Relaxed structures: Pbcn W2C(101) on I4/mmm La2O2Te(101)

2 cells of W2C(101) on 3 of La2O2Te(101), with [11-1] along [1-3-1]; the film is strained by +1.8% and −2.2% in the plane and +0.2% along its normal. The learned potential PET-MAD placed the film on the substrate, for up to three pairs of terminations. DFT then relaxed up to 6 Å on each side of the interface, with the rest of the substrate held and the rest of the film rigid, and the same atoms of each slab alone.

The interface (28 C, 30 La, 30 O, 15 Te and 56 W atoms), relaxed in r2SCAN+rVV10:
159
Lattice="-6.1695 -6.8511 0 6.1695 -6.8511 0 0 0 44.8" pbc="T T F"
La 0 -13.298 6.802
La -2.057 -6.447 6.802
La 2.056 -6.447 6.802
O -4.113 -5.447 6.938
O 0 -5.447 6.938
O 4.113 -5.447 6.938
Te -4.112 -8.894 7.861
Te 0.001 -8.894 7.861
Te 4.114 -8.894 7.861
O 0 -12.569 8.902
O -2.056 -5.718 8.902
O 2.057 -5.718 8.902
La -2.056 -11.399 9.153
La 2.057 -11.399 9.153
La 0 -4.548 9.153
La -2.057 -7.463 10.536
La 2.056 -7.463 10.536
La 0 -0.612 10.536
O -4.113 -6.273 10.838
O 0 -6.273 10.838
O 4.113 -6.273 10.838
Te 0 -9.998 11.81
Te -2.057 -3.147 11.81
Te 2.057 -3.147 11.81
O -2.057 -6.881 12.791
O 2.057 -6.881 12.791
O 0 -0.03 12.791
La -4.113 -5.741 13.15
La 0 -5.741 13.15
La 4.113 -5.741 13.15
La -2.056 -8.639 14.394
La 2.057 -8.639 14.394
La 0 -1.788 14.394
O -4.113 -7.499 14.753
O 0 -7.499 14.753
O 4.113 -7.499 14.753
Te 0 -11.233 15.733
Te -2.057 -4.382 15.733
Te 2.057 -4.382 15.733
O -2.057 -8.116 16.714
O 2.057 -8.116 16.714
O 0 -1.265 16.714
La -4.113 -6.976 17.073
La 0 -6.976 17.073
La 4.113 -6.976 17.073
La -2.057 -9.874 18.317
La 2.057 -9.874 18.317
La 0 -3.023 18.317
O -4.113 -8.733 18.676
O 0 -8.733 18.676
O 4.113 -8.733 18.676
Te 0 -12.467 19.657
Te -2.056 -5.617 19.657
Te 2.056 -5.617 19.657
O -2.084 -9.344 20.606
O 2.068 -9.253 20.618
O 0.017 -2.457 20.613
La -0.041 -8.174 20.938
La 4.138 -8.16 20.904
La -4.097 -8.194 21.009
La -2.023 -11.048 22.287
La 2.086 -10.988 22.346
La -0.055 -4.211 22.271
O -0.04 -9.897 22.459
O -1.983 -2.972 22.477
O 2.026 -3.113 22.602
Te -2.122 -6.772 23.542
Te 0.11 -13.341 24.076
O 2.088 -9.85 24.252
O -1.912 -10.447 24.512
O -0.203 -3.662 24.557
La 4.068 -8.898 24.75
La 0.047 -8.996 24.756
Te 1.978 -6.261 24.866
La 2.047 -2.585 24.986
W -1.33 -11.613 26.097
W -0.801 -4.601 26.206
W -5.948 -6.655 27.077
C -1.057 -8.173 27.212
W 0.361 -6.661 27.206
C -2.625 -4.703 27.213
C -1.128 -1.301 27.237
W -2.622 -6.777 27.279
W 3.385 -6.802 27.344
C 3.367 -4.704 27.426
W 0.226 -9.679 27.904
W 3.627 -9.577 27.891
W -2.603 -9.53 27.868
W 0.262 -2.777 27.855
W -4.053 -4.961 28.811
W -1.122 -11.747 28.871
W -1.115 -4.907 28.921
W 2.047 -4.927 28.984
C 0.447 -13.132 29.111
C 1.949 -9.764 29.153
C 0.429 -6.306 29.218
C 1.945 -2.859 29.184
W -4.158 -7.655 29.409
W 1.978 -7.704 29.439
W -1.104 -7.72 29.462
W 5.073 -7.708 29.471
W 0.421 -9.864 30.627
W 0.401 -2.97 30.631
W -2.699 -9.875 30.689
W -2.698 -3.035 30.659
C -1.115 -11.262 30.939
C -2.693 -7.826 30.92
C 3.481 -7.836 30.923
C -1.117 -4.402 30.953
W 0.425 -12.681 31.194
W -2.717 -5.78 31.197
W 3.468 -5.785 31.212
W 0.393 -5.829 31.259
W -4.215 -8.015 32.405
W -1.136 -7.953 32.38
W 1.955 -8.015 32.405
W 5.033 -7.953 32.38
C 0.369 -9.383 32.682
C -4.211 -5.959 32.684
C 1.959 -5.959 32.684
C 0.369 -2.531 32.682
W -1.136 -10.813 32.992
W 1.953 -10.752 32.961
W -1.136 -3.962 32.992
W 1.952 -3.901 32.961
W 0.392 -12.916 34.113
W 0.392 -6.066 34.113
W -2.713 -6.125 34.156
W 3.457 -6.125 34.156
C -1.121 -7.478 34.448
C 5.048 -7.478 34.448
C -2.688 -4.079 34.445
C 3.482 -4.079 34.445
W -2.671 -8.885 34.693
W 0.419 -8.9 34.73
W 3.499 -8.885 34.693
W 0.419 -2.049 34.73
W -1.098 -11.096 35.939
W -1.098 -4.245 35.939
W 1.973 -11.127 35.961
W 1.973 -4.276 35.961
C 1.954 -9.046 36.167
C 1.954 -2.194 36.167
C 0.408 -12.475 36.285
C 0.408 -5.624 36.285
W -4.229 -6.982 36.384
W 1.941 -6.982 36.384
W -1.069 -7.08 36.501
W 5.1 -7.08 36.501
W 0.222 -9.287 37.403
W 0.222 -2.436 37.403
W -2.66 -9.052 37.522
W 3.509 -9.052 37.522
W -2.617 -5.089 37.89
W 3.552 -5.089 37.89
C -2.763 -7.096 37.951
C 3.407 -7.096 37.951
C -1.24 -10.477 38.106
C -1.24 -3.626 38.106

The strained slab of Pbcn W2C(101) alone (28 C and 56 W atoms), relaxed in r2SCAN+rVV10:
84
Lattice="-6.1695 -6.8511 0 6.1695 -6.8511 0 0 0 25.6" pbc="T T F"
W -0.806 -11.508 6.948
W -0.807 -4.657 6.948
C -1.164 -8.24 7.603
C -1.165 -1.389 7.602
W -5.87 -6.821 7.775
W 0.299 -6.821 7.775
C -2.675 -4.725 7.785
C 3.494 -4.725 7.785
W -2.657 -6.82 7.915
W 3.513 -6.82 7.915
W -2.563 -9.581 8.409
W 0.234 -9.597 8.418
W 3.607 -9.581 8.409
W 0.234 -2.746 8.418
W -4.136 -4.938 9.351
W 2.034 -4.938 9.351
W -1.104 -11.764 9.451
W -1.104 -4.913 9.451
C 0.446 -13.196 9.74
C 1.949 -9.747 9.706
C 0.446 -6.345 9.74
C 1.949 -2.896 9.706
W -4.122 -7.687 9.949
W 2.048 -7.687 9.949
W -1.126 -7.742 10.031
W 5.043 -7.742 10.031
W -2.704 -9.903 11.215
W 0.434 -9.879 11.178
W -2.704 -3.052 11.215
W 0.434 -3.028 11.178
C -1.107 -11.274 11.519
C -2.684 -7.855 11.481
C 3.485 -7.855 11.481
C -1.107 -4.423 11.519
W 0.438 -12.69 11.77
W -2.706 -5.8 11.763
W 0.438 -5.839 11.77
W 3.463 -5.8 11.763
W -1.124 -7.972 12.934
W 5.046 -7.972 12.934
W -4.202 -8.034 12.959
W 1.967 -8.034 12.959
C 0.382 -9.402 13.236
C -4.198 -5.978 13.238
C 1.971 -5.978 13.238
C 0.382 -2.551 13.236
W -1.123 -10.832 13.545
W 1.965 -10.772 13.514
W -1.123 -3.981 13.545
W 1.965 -3.921 13.514
W 0.405 -12.936 14.666
W -2.7 -6.144 14.71
W 0.405 -6.085 14.666
W 3.469 -6.144 14.71
C -1.108 -7.497 15.001
C 5.061 -7.497 15.001
C -2.675 -4.098 14.998
C 3.494 -4.098 14.998
W -2.658 -8.904 15.246
W 3.511 -8.904 15.246
W 0.432 -8.919 15.283
W 0.432 -2.068 15.283
W -1.086 -11.115 16.492
W 1.986 -11.146 16.515
W -1.086 -4.264 16.492
W 1.986 -4.295 16.515
C 1.966 -9.065 16.72
C 1.966 -2.214 16.72
C 0.42 -12.495 16.838
C 0.42 -5.644 16.838
W -4.216 -7.002 16.938
W 1.953 -7.002 16.938
W -1.057 -7.1 17.054
W 5.113 -7.1 17.054
W 0.234 -9.306 17.956
W 0.234 -2.455 17.956
W -2.648 -9.071 18.075
W 3.522 -9.071 18.075
W -2.605 -5.108 18.443
W 3.565 -5.108 18.443
C -2.75 -7.115 18.504
C 3.42 -7.115 18.504
C -1.228 -10.496 18.66
C -1.228 -3.645 18.66

The interface (28 C, 30 La, 30 O, 15 Te and 56 W atoms), relaxed in r2SCAN+rVV10:
159
Lattice="-6.1695 -6.8511 0 6.1695 -6.8511 0 0 0 44.8" pbc="T T F"
La 0 -13.298 6.966
La -2.057 -6.447 6.966
La 2.056 -6.447 6.966
O -4.113 -5.447 7.102
O 0 -5.447 7.102
O 4.113 -5.447 7.102
Te -4.112 -8.894 8.025
Te 0.001 -8.894 8.025
Te 4.114 -8.894 8.025
O 0 -12.569 9.066
O -2.056 -5.718 9.066
O 2.057 -5.718 9.066
La -2.056 -11.399 9.317
La 2.057 -11.399 9.317
La 0 -4.548 9.317
La -2.057 -7.463 10.7
La 2.056 -7.463 10.7
La 0 -0.612 10.7
O -4.113 -6.273 11.001
O 0 -6.273 11.001
O 4.113 -6.273 11.001
Te 0 -9.998 11.974
Te -2.057 -3.147 11.974
Te 2.057 -3.147 11.974
O -2.057 -6.881 12.955
O 2.057 -6.881 12.955
O 0 -0.03 12.955
La -4.113 -5.741 13.314
La 0 -5.741 13.314
La 4.113 -5.741 13.314
La -2.056 -8.639 14.558
La 2.057 -8.639 14.558
La 0 -1.788 14.558
O -4.113 -7.499 14.916
O 0 -7.499 14.916
O 4.113 -7.499 14.916
Te 0 -11.233 15.897
Te -2.057 -4.382 15.897
Te 2.057 -4.382 15.897
O -2.057 -8.116 16.878
O 2.057 -8.116 16.878
O 0 -1.265 16.878
La -4.113 -6.976 17.237
La 0 -6.976 17.237
La 4.113 -6.976 17.237
La -2.057 -9.874 18.481
La 2.057 -9.874 18.481
La 0 -3.023 18.481
O -4.113 -8.733 18.84
O 0 -8.733 18.84
O 4.113 -8.733 18.84
Te 0 -12.467 19.821
Te -2.056 -5.617 19.821
Te 2.056 -5.617 19.821
O -2.062 -9.379 20.843
O 2.039 -9.37 20.804
O 0.016 -2.524 20.817
La -4.127 -8.192 21.141
La -0.003 -8.179 21.106
La 4.123 -8.159 21.107
La 2.106 -11.047 22.486
La -2.074 -11.004 22.578
La -0.041 -4.197 22.564
O -2.072 -3.019 22.746
O 0.006 -9.921 22.811
O 2.05 -3.032 22.897
Te 0.01 -13.532 23.525
Te 2.103 -6.662 23.548
Te -2.1 -6.772 23.774
La 0.216 -8.818 24.836
La 4.171 -8.799 24.922
O -0.17 -3.532 24.869
O 2.242 -10.227 24.952
La 1.821 -2.058 25.026
O -2.163 -10.531 25.402
C 0.862 -12.237 26.826
W 2.307 -10.842 26.831
C 1.015 -5.481 26.847
W 2.744 -4.289 26.936
W -0.386 -3.952 26.939
W -0.717 -10.83 27.014
C -0.482 -1.921 27.062
C -0.656 -8.804 27.159
W 5.712 -6.827 27.532
W -0.432 -6.832 27.554
W 2.406 -6.838 27.62
W -3.804 -6.69 27.654
W 1.042 -8.983 28.489
W 4.154 -9.016 28.525
W 1.109 -2.096 28.5
W -2.072 -8.979 28.66
C 2.556 -10.398 28.842
C 2.557 -3.586 28.846
C 4.114 -6.995 28.895
C -2.068 -6.927 28.852
W -2.014 -4.876 29.065
W 4.163 -4.945 29.143
W 0.984 -11.816 29.176
W 0.994 -4.969 29.16
W -3.623 -7.078 30.302
W 2.543 -7.107 30.31
W -0.563 -7.12 30.354
W 5.62 -7.144 30.355
C -0.54 -11.937 30.643
C 1.016 -8.52 30.579
C -0.561 -5.073 30.605
C 1.031 -1.677 30.579
W -0.574 -9.867 30.895
W 2.543 -9.943 30.882
W 2.537 -3.105 30.902
W -0.571 -3.026 30.89
W 1.008 -12.041 32.056
W -2.07 -5.253 32.081
W 4.099 -5.253 32.081
W 1.008 -5.191 32.056
C -2.066 -10.048 32.359
C -3.656 -6.62 32.358
C 2.514 -6.62 32.358
C -2.066 -3.197 32.359
W -2.072 -7.99 32.636
W 4.097 -7.99 32.636
W 1.008 -8.051 32.667
W 1.008 -1.2 32.667
W -0.552 -10.221 33.833
W 2.548 -10.161 33.804
W -0.552 -3.37 33.833
W 2.548 -3.31 33.804
C 1.028 -11.57 34.145
C -0.55 -8.162 34.08
C 1.028 -4.719 34.145
C -0.55 -1.311 34.08
W -0.538 -12.963 34.379
W -3.626 -6.147 34.41
W -0.538 -6.112 34.379
W 2.543 -6.147 34.41
W -2.023 -8.331 35.606
W 0.976 -8.275 35.566
W 4.146 -8.331 35.606
W 0.976 -1.424 35.566
C 2.529 -9.698 35.835
C 2.529 -2.847 35.835
C -2.062 -6.285 35.875
C 4.108 -6.285 35.875
W -2.075 -11.109 36.12
W -2.075 -4.258 36.12
W 1.044 -11.163 36.239
W 1.044 -4.312 36.239
W -3.778 -6.517 37.116
W 2.392 -6.517 37.116
W -0.422 -13.21 37.207
W -0.422 -6.359 37.207
C -0.582 -11.236 37.658
W -0.649 -9.242 37.669
W -3.632 -9.092 37.742
W 2.537 -9.092 37.742
C -0.582 -4.385 37.658
W -0.649 -2.391 37.669
C -5.266 -7.823 37.896
C 0.903 -7.823 37.896

The strained slab of Pbcn W2C(101) alone (28 C and 56 W atoms), relaxed in r2SCAN+rVV10:
84
Lattice="-6.1695 -6.8511 0 6.1695 -6.8511 0 0 0 25.6" pbc="T T F"
C 0.895 -12.315 7.161
C 0.895 -5.464 7.161
W -3.667 -4.201 7.434
W 2.502 -4.201 7.434
W -0.604 -10.869 7.521
C -0.585 -8.864 7.503
W -0.604 -4.018 7.521
C -0.586 -2.013 7.503
W -0.437 -6.902 7.935
W 5.732 -6.902 7.935
W -3.821 -6.77 8.075
W 2.349 -6.77 8.075
W 1.051 -8.973 8.948
W 1.051 -2.122 8.948
W -2.061 -9.004 9.035
W 4.109 -9.004 9.035
C 2.535 -10.427 9.33
C -2.071 -6.972 9.273
C 4.098 -6.972 9.273
C 2.535 -3.576 9.33
W -2.015 -4.934 9.528
W 4.155 -4.934 9.528
W 0.971 -11.848 9.564
W 0.971 -4.997 9.564
W -3.623 -7.118 10.752
W -0.572 -7.143 10.786
W 2.546 -7.118 10.752
W 5.598 -7.143 10.786
C 1.01 -8.533 11.015
C 1.01 -1.682 11.015
C -0.558 -11.943 11.063
C -0.558 -5.091 11.063
W -0.585 -9.886 11.332
W -0.585 -3.035 11.332
W 2.529 -9.954 11.351
W 2.529 -3.103 11.351
W 0.999 -12.059 12.494
W -2.079 -5.27 12.519
W 4.09 -5.27 12.519
W 0.999 -5.208 12.494
C -2.075 -10.065 12.798
C -3.665 -6.637 12.797
C 2.505 -6.637 12.797
C -2.075 -3.214 12.798
W 0.999 -8.068 13.106
W -2.081 -8.007 13.075
W 4.088 -8.007 13.075
W 1 -1.217 13.106
W 2.539 -10.178 14.243
W 2.539 -3.327 14.243
W -0.561 -10.238 14.272
W -0.561 -3.387 14.272
C -0.559 -8.18 14.519
C -0.559 -1.328 14.519
C 1.019 -11.587 14.583
C 1.019 -4.736 14.583
W -0.547 -12.98 14.818
W -3.635 -6.164 14.848
W 2.534 -6.164 14.848
W -0.547 -6.129 14.818
W -2.032 -8.348 16.045
W 0.966 -8.293 16.005
W 4.138 -8.348 16.045
W 0.967 -1.442 16.005
C 2.52 -9.715 16.274
C -2.071 -6.302 16.314
C 4.099 -6.302 16.314
C 2.52 -2.864 16.274
W -2.084 -11.126 16.558
W -2.084 -4.275 16.558
W 1.035 -11.18 16.677
W 1.035 -4.329 16.677
W -3.787 -6.535 17.555
W 2.382 -6.535 17.555
W -0.431 -6.376 17.645
W 5.738 -6.376 17.645
C -0.591 -11.253 18.097
W -0.658 -9.259 18.108
C -0.591 -4.402 18.097
W -0.658 -2.408 18.108
W -3.641 -9.109 18.181
W 2.528 -9.109 18.181
C -5.276 -7.84 18.335
C 0.894 -7.84 18.335

The interface (28 C, 30 La, 30 O, 15 Te and 56 W atoms), relaxed in r2SCAN+rVV10:
159
Lattice="-6.1695 -6.8511 0 6.1695 -6.8511 0 0 0 44.8" pbc="T T F"
La 0 -13.298 6.685
La -2.057 -6.447 6.685
La 2.056 -6.447 6.685
O -4.113 -5.447 6.822
O 0 -5.447 6.822
O 4.113 -5.447 6.822
Te -4.112 -8.894 7.744
Te 0.001 -8.894 7.744
Te 4.114 -8.894 7.744
O 0 -12.569 8.785
O -2.056 -5.718 8.785
O 2.057 -5.718 8.785
La -2.056 -11.399 9.036
La 2.057 -11.399 9.036
La 0 -4.548 9.036
La -2.057 -7.463 10.42
La 2.056 -7.463 10.42
La 0 -0.612 10.42
O -4.113 -6.273 10.721
O 0 -6.273 10.721
O 4.113 -6.273 10.721
Te 0 -9.998 11.694
Te -2.057 -3.147 11.694
Te 2.057 -3.147 11.694
O -2.057 -6.881 12.674
O 2.057 -6.881 12.674
O 0 -0.03 12.674
La -4.113 -5.741 13.033
La 0 -5.741 13.033
La 4.113 -5.741 13.033
La -2.056 -8.639 14.277
La 2.057 -8.639 14.277
La 0 -1.788 14.277
O -4.113 -7.499 14.636
O 0 -7.499 14.636
O 4.113 -7.499 14.636
Te 0 -11.233 15.617
Te -2.057 -4.382 15.617
Te 2.057 -4.382 15.617
O -2.057 -8.116 16.598
O 2.057 -8.116 16.598
O 0 -1.265 16.598
La -4.113 -6.976 16.956
La 0 -6.976 16.956
La 4.113 -6.976 16.956
La -2.057 -9.874 18.201
La 2.057 -9.874 18.201
La 0 -3.023 18.201
O -4.113 -8.733 18.559
O 0 -8.733 18.559
O 4.113 -8.733 18.559
Te 0 -12.467 19.54
Te -2.056 -5.617 19.54
Te 2.056 -5.617 19.54
O -2.075 -9.304 20.522
O 2.036 -9.279 20.491
O 0.036 -2.511 20.51
La 0.011 -8.143 20.755
La 4.135 -8.143 20.812
La -4.14 -8.218 20.907
La -2.006 -11.056 22.206
La 2.027 -11.016 22.229
O -0.064 -9.837 22.343
La -0.032 -4.11 22.286
O -2.053 -3.035 22.351
O 2.102 -3.05 22.644
Te 0.025 -13.64 23.268
Te 2.061 -6.359 23.739
O 2.032 -9.924 24.169
La 0.139 -8.78 24.446
La 3.983 -8.831 24.531
Te -2.482 -6.54 24.639
O -0.263 -3.533 24.573
O -1.765 -10.549 24.698
La 2.061 -3.026 25.102
C 0.597 -12 26.495
W -0.999 -10.743 26.482
C 0.758 -5.227 26.515
W -0.675 -3.801 26.606
C -0.873 -8.714 26.733
C -0.855 -1.781 26.692
W 2.147 -6.567 26.941
W 5.352 -6.655 27.047
W -0.778 -6.647 27.009
W -4.123 -6.477 27.021
W 0.817 -8.679 28.049
W 0.814 -1.825 28.057
W -2.309 -8.774 28.218
W 3.819 -8.793 28.169
C 2.249 -10.154 28.288
C -2.394 -6.696 28.301
C 3.776 -6.723 28.343
C 2.274 -3.285 28.276
W 0.759 -11.545 28.642
W -2.368 -4.651 28.631
W 0.773 -4.703 28.645
W 3.785 -4.665 28.618
W -0.841 -6.885 29.844
W 2.298 -6.859 29.806
W -3.89 -6.826 29.799
W 5.319 -6.885 29.875
C -0.851 -11.684 30.091
C 0.733 -8.275 30.084
C -0.84 -4.833 30.091
C 0.732 -1.412 30.094
W 2.222 -9.702 30.427
W -0.875 -9.642 30.363
W 2.216 -2.851 30.419
W -0.866 -2.796 30.373
W 0.72 -11.815 31.551
W -2.35 -5.006 31.586
W 0.729 -4.954 31.555
W 3.807 -4.999 31.588
C -2.346 -9.804 31.856
C -3.935 -6.377 31.854
C 2.234 -6.377 31.854
C -2.346 -2.953 31.856
W -2.352 -7.746 32.133
W 3.818 -7.747 32.133
W 0.729 -7.807 32.164
W 0.729 -0.956 32.164
W -0.833 -9.972 33.331
W 2.276 -9.91 33.305
W -0.833 -3.121 33.331
W 2.276 -3.059 33.305
C 0.75 -11.345 33.578
C -0.829 -7.914 33.594
C 0.75 -4.494 33.578
C -0.829 -1.063 33.594
W -0.836 -12.715 33.893
W -3.901 -5.907 33.924
W -0.836 -5.864 33.893
W 2.269 -5.907 33.924
W 0.735 -8.02 35.041
W 0.735 -1.169 35.041
W -2.291 -8.064 35.119
W 3.878 -8.064 35.119
C 2.295 -9.434 35.349
C 2.296 -2.583 35.349
C -2.38 -6.009 35.418
C 3.79 -6.008 35.418
W 0.739 -10.853 35.623
W 0.739 -4.002 35.623
W -2.27 -10.817 35.675
W -2.27 -3.966 35.675
W -4.076 -6.16 36.736
W -0.698 -6.171 36.688
W 2.093 -6.16 36.736
W 5.471 -6.171 36.688
W -0.883 -8.96 37.22
W -0.883 -2.109 37.22
C -0.869 -11.029 37.26
W -3.979 -8.994 37.324
W 2.19 -8.994 37.324
C -5.472 -7.598 37.319
C 0.698 -7.598 37.319
C -0.869 -4.178 37.26
W 0.958 -11.102 38.151
W 0.958 -4.251 38.151

The strained slab of Pbcn W2C(101) alone (28 C and 56 W atoms), relaxed in r2SCAN+rVV10:
84
Lattice="-6.1695 -6.8511 0 6.1695 -6.8511 0 0 0 25.6" pbc="T T F"
C 0.646 -12.126 6.891
C 0.646 -5.275 6.891
W -0.773 -10.704 7.187
C -0.864 -8.681 7.152
W -0.773 -3.853 7.187
C -0.864 -1.83 7.152
W -0.805 -6.692 7.547
W 5.365 -6.692 7.547
W -4.108 -6.512 7.638
W 2.061 -6.512 7.638
W -2.382 -8.761 8.636
W 3.787 -8.761 8.636
W 0.792 -8.706 8.566
W 0.793 -1.855 8.566
C 2.26 -10.149 8.795
C 2.26 -3.298 8.796
C -2.363 -6.704 8.865
C 3.806 -6.704 8.865
W 0.752 -11.547 9.06
W -2.348 -4.652 9.092
W 0.752 -4.696 9.06
W 3.822 -4.652 9.092
W -3.873 -6.881 10.329
W 2.297 -6.881 10.329
W -0.849 -6.883 10.366
W 5.32 -6.883 10.366
C -0.842 -11.682 10.595
C 0.726 -8.282 10.599
C -0.842 -4.831 10.595
C 0.726 -1.431 10.599
W 2.233 -9.711 10.927
W -0.871 -9.647 10.887
W 2.233 -2.86 10.927
W -0.871 -2.796 10.887
W 0.741 -11.796 12.052
W -2.352 -5.011 12.106
W 3.817 -5.011 12.106
W 0.741 -4.945 12.052
C -2.344 -9.812 12.365
C -3.933 -6.385 12.363
C 2.237 -6.385 12.363
C -2.344 -2.962 12.365
W -2.35 -7.755 12.642
W 3.82 -7.755 12.642
W 0.731 -7.815 12.672
W 0.731 -0.964 12.672
W -0.831 -9.981 13.84
W 2.278 -9.919 13.813
W -0.831 -3.13 13.84
W 2.278 -3.068 13.813
C 0.752 -11.354 14.086
C -0.827 -7.923 14.103
C 0.752 -4.503 14.086
C -0.827 -1.071 14.103
W -0.834 -12.723 14.402
W -3.899 -5.915 14.432
W -0.834 -5.872 14.402
W 2.271 -5.915 14.432
W 0.737 -8.028 15.55
W 0.737 -1.177 15.55
W -2.289 -8.073 15.628
W 3.881 -8.073 15.628
C 2.298 -9.442 15.858
C -2.378 -6.017 15.926
C 3.792 -6.017 15.926
C 2.298 -2.591 15.858
W 0.741 -10.861 16.131
W 0.741 -4.01 16.131
W -2.268 -10.825 16.184
W -2.268 -3.974 16.184
W -4.074 -6.168 17.245
W -0.696 -6.18 17.197
W 2.095 -6.168 17.245
W 5.473 -6.18 17.197
W -0.881 -8.969 17.728
W -0.881 -2.118 17.728
C -0.867 -11.038 17.768
W -3.977 -9.002 17.832
W 2.193 -9.002 17.832
C -5.47 -7.607 17.827
C 0.7 -7.607 17.827
C -0.867 -4.186 17.768
W 0.96 -11.11 18.659
W 0.96 -4.259 18.659
